Relaxed structures from a DFT study of the reaction SiCl2(g) + H* → SiHCl2* (insertion in a surface bond) at a surface Ge atom on H-covered Ge(110)

They can include metastable forms and reference structures, such as a clean host or a free molecule. Learned potentials proposed many of the starting structures, and made any amorphous part.

A slab (Cl2Ge60H24Si), relaxed in r2SCAN+rVV10 with the first 24 atoms held:
87
Lattice="12.0007 0 0 0 11.3144 0 0 0 25" pbc="T T F"
H 0 0.889 6
H 4 0.889 6
H 8.001 0.889 6
H 2 3.354 6
H 6 3.354 6
H 10.001 3.354 6
H 0 6.546 6
H 4 6.546 6
H 8.001 6.546 6
H 2 9.011 6
H 6 9.011 6
H 10.001 9.011 6
Ge 0 0 7.257
Ge 4 0 7.257
Ge 8.001 0 7.257
Ge 2 4.243 7.257
Ge 6 4.243 7.257
Ge 10.001 4.243 7.257
Ge 0 5.657 7.257
Ge 4 5.657 7.257
Ge 8.001 5.657 7.257
Ge 2 9.9 7.257
Ge 6 9.9 7.257
Ge 10.001 9.9 7.257
Ge 4 1.414 9.239
Ge 8.001 1.414 9.237
Ge 11.999 1.415 9.237
Ge 1.999 2.825 9.236
Ge 6.001 2.825 9.236
Ge 10 2.827 9.236
Ge -0.001 7.072 9.237
Ge 4 7.078 9.228
Ge 8 7.072 9.237
Ge 1.998 8.487 9.237
Ge 6.001 8.487 9.237
Ge 10 8.486 9.238
Ge -0.001 0.004 11.231
Ge 4 0.005 11.236
Ge 8.001 0.004 11.231
Ge 1.998 4.238 11.23
Ge 6.002 4.238 11.23
Ge 10 4.238 11.23
Ge 4 5.649 11.206
Ge 8.001 5.655 11.228
Ge 11.999 5.655 11.227
Ge 1.999 9.903 11.228
Ge 6.001 9.903 11.229
Ge 10 9.899 11.232
Ge 0 1.413 13.229
Ge 4 1.41 13.242
Ge 8 1.413 13.229
Ge 2.002 2.832 13.232
Ge 5.998 2.832 13.232
Ge 10 2.828 13.227
Ge 3.999 7.088 13.179
Ge 8.002 7.065 13.221
Ge 11.998 7.065 13.221
Ge 1.99 8.487 13.219
Ge 6.008 8.487 13.219
Ge 10 8.484 13.224
Ge 3.999 5.603 15.104
Ge 1.976 4.26 15.22
Ge 6.023 4.26 15.22
Ge 10 4.257 15.2
Ge 8.012 5.656 15.208
Ge 11.988 5.657 15.208
Ge 1.997 9.901 15.202
Ge 6.003 9.901 15.202
Ge 10.001 9.91 15.199
Ge 0.001 11.293 15.199
Ge 4 11.282 15.211
Ge 7.999 11.292 15.199
H 3.999 6.683 16.347
H 8.021 6.563 16.449
H 11.976 6.565 16.447
H 1.99 8.989 16.445
H 6.01 8.989 16.445
H 10.001 9.012 16.45
H 0.004 0.875 16.45
H 4 0.862 16.464
H 7.996 0.874 16.451
H 2.018 3.357 16.462
H 5.98 3.358 16.461
H 10.001 3.361 16.451
Si 3.996 7.131 18.078
Cl 2.35 5.902 18.578
Cl 5.623 5.881 18.587

A slab (Cl2Ge60H24Si), relaxed in r2SCAN+rVV10 with the first 24 atoms held:
87
Lattice="12.0007 0 0 0 11.3144 0 0 0 25" pbc="T T F"
H 0 0.889 6
H 4 0.889 6
H 8.001 0.889 6
H 2 3.354 6
H 6 3.354 6
H 10.001 3.354 6
H 0 6.546 6
H 4 6.546 6
H 8.001 6.546 6
H 2 9.011 6
H 6 9.011 6
H 10.001 9.011 6
Ge 0 0 7.257
Ge 4 0 7.257
Ge 8.001 0 7.257
Ge 2 4.243 7.257
Ge 6 4.243 7.257
Ge 10.001 4.243 7.257
Ge 0 5.657 7.257
Ge 4 5.657 7.257
Ge 8.001 5.657 7.257
Ge 2 9.9 7.257
Ge 6 9.9 7.257
Ge 10.001 9.9 7.257
Ge -0.001 1.415 9.236
Ge 4 1.415 9.238
Ge 8.002 1.416 9.236
Ge 2 2.826 9.235
Ge 6.001 2.826 9.237
Ge 10.001 2.828 9.236
Ge 0 7.073 9.236
Ge 4 7.077 9.231
Ge 8.001 7.071 9.238
Ge 1.999 8.486 9.237
Ge 6.002 8.485 9.235
Ge 10 8.484 9.237
Ge 4.002 0.003 11.233
Ge 8.001 0.005 11.229
Ge 11.998 0 11.228
Ge 1.999 4.238 11.229
Ge 6.002 4.24 11.23
Ge 10.003 4.24 11.23
Ge 0.001 5.657 11.227
Ge 4 5.652 11.214
Ge 8.003 5.655 11.23
Ge 2 9.904 11.228
Ge 6.002 9.903 11.222
Ge 9.999 9.898 11.23
Ge 4.002 1.404 13.239
Ge 8.003 1.417 13.225
Ge 11.997 1.405 13.227
Ge 1.997 2.815 13.219
Ge 5.997 2.83 13.228
Ge 10.002 2.83 13.226
Ge -0.001 7.07 13.22
Ge 4.002 7.097 13.188
Ge 8.002 7.069 13.223
Ge 1.992 8.493 13.222
Ge 6.012 8.495 13.216
Ge 10.001 8.486 13.225
Ge 3.998 5.594 15.104
Ge 1.977 4.243 15.193
Ge 6.024 4.252 15.218
Ge 10.001 4.259 15.199
Ge 8.008 5.654 15.207
Ge 11.995 5.651 15.198
Ge 2.006 9.904 15.208
Ge 6.014 9.908 15.195
Ge 10.002 9.914 15.199
Ge 0.006 11.291 15.203
Ge 4.009 11.284 15.215
Ge 8.005 11.301 15.194
H 8.002 0.883 16.446
H 0 6.549 16.446
H 3.843 6.543 16.41
H 1.998 8.985 16.446
H 6.039 8.99 16.426
H 9.995 9.014 16.449
H 0.005 0.879 16.45
H 4.009 0.87 16.463
H 2.015 3.363 16.454
H 5.992 3.353 16.462
H 10.003 3.363 16.451
H 8.007 6.551 16.458
Si 3.202 6.604 18.168
Cl 4.29 4.882 18.736
Cl 4.551 8.136 18.697

A slab (Cl2Ge60H24Si), relaxed in r2SCAN+rVV10 with the first 24 atoms held:
87
Lattice="12.0007 0 0 0 11.3144 0 0 0 25" pbc="T T F"
H 0 0.889 6
H 4 0.889 6
H 8.001 0.889 6
H 2 3.354 6
H 6 3.354 6
H 10.001 3.354 6
H 0 6.546 6
H 4 6.546 6
H 8.001 6.546 6
H 2 9.011 6
H 6 9.011 6
H 10.001 9.011 6
Ge 0 0 7.257
Ge 4 0 7.257
Ge 8.001 0 7.257
Ge 2 4.243 7.257
Ge 6 4.243 7.257
Ge 10.001 4.243 7.257
Ge 0 5.657 7.257
Ge 4 5.657 7.257
Ge 8.001 5.657 7.257
Ge 2 9.9 7.257
Ge 6 9.9 7.257
Ge 10.001 9.9 7.257
Ge 4 1.415 9.237
Ge 8.001 1.415 9.237
Ge 11.999 1.416 9.236
Ge 2 2.827 9.235
Ge 6 2.827 9.238
Ge 10 2.828 9.236
Ge 4 7.075 9.233
Ge 8 7.072 9.236
Ge 11.999 7.072 9.237
Ge 1.999 8.485 9.237
Ge 6.001 8.486 9.237
Ge 9.999 8.484 9.236
Ge 4.001 0.003 11.231
Ge 8.002 0.002 11.23
Ge 11.997 0 11.226
Ge 1.996 4.241 11.228
Ge 6.002 4.24 11.233
Ge 9.999 4.239 11.23
Ge 3.999 5.652 11.221
Ge 8.001 5.658 11.227
Ge 11.998 5.657 11.23
Ge 1.999 9.903 11.226
Ge 6.001 9.902 11.228
Ge 9.999 9.896 11.23
Ge 4.001 1.409 13.232
Ge 8.002 1.408 13.23
Ge 11.995 1.406 13.223
Ge 1.996 2.817 13.214
Ge 6.003 2.825 13.228
Ge 10 2.827 13.226
Ge 3.998 7.103 13.193
Ge 8.001 7.069 13.221
Ge 11.999 7.069 13.224
Ge 1.987 8.497 13.222
Ge 6.01 8.495 13.226
Ge 9.999 8.486 13.226
Ge 3.994 5.591 15.114
Ge 1.976 4.236 15.194
Ge 6.024 4.253 15.209
Ge 10.001 4.258 15.198
Ge 11.997 5.648 15.203
Ge 8.012 5.655 15.202
Ge 1.997 9.912 15.202
Ge 5.997 9.909 15.209
Ge 9.999 9.912 15.202
Ge 3.998 11.293 15.204
Ge 7.997 11.293 15.204
Ge 11.999 11.296 15.198
H 11.997 0.885 16.445
H 2.009 3.346 16.448
H 9.999 3.361 16.45
H 3.971 6.479 16.438
H 8.023 6.558 16.445
H 1.996 9.001 16.441
H 5.993 8.997 16.449
H 10.002 9.011 16.45
H 3.997 0.88 16.452
H 8 0.881 16.451
H 5.988 3.367 16.466
H 0.01 6.54 16.456
Si 3.967 5.831 18.302
Cl 5.808 6.819 18.611
Cl 2.594 7.367 18.756
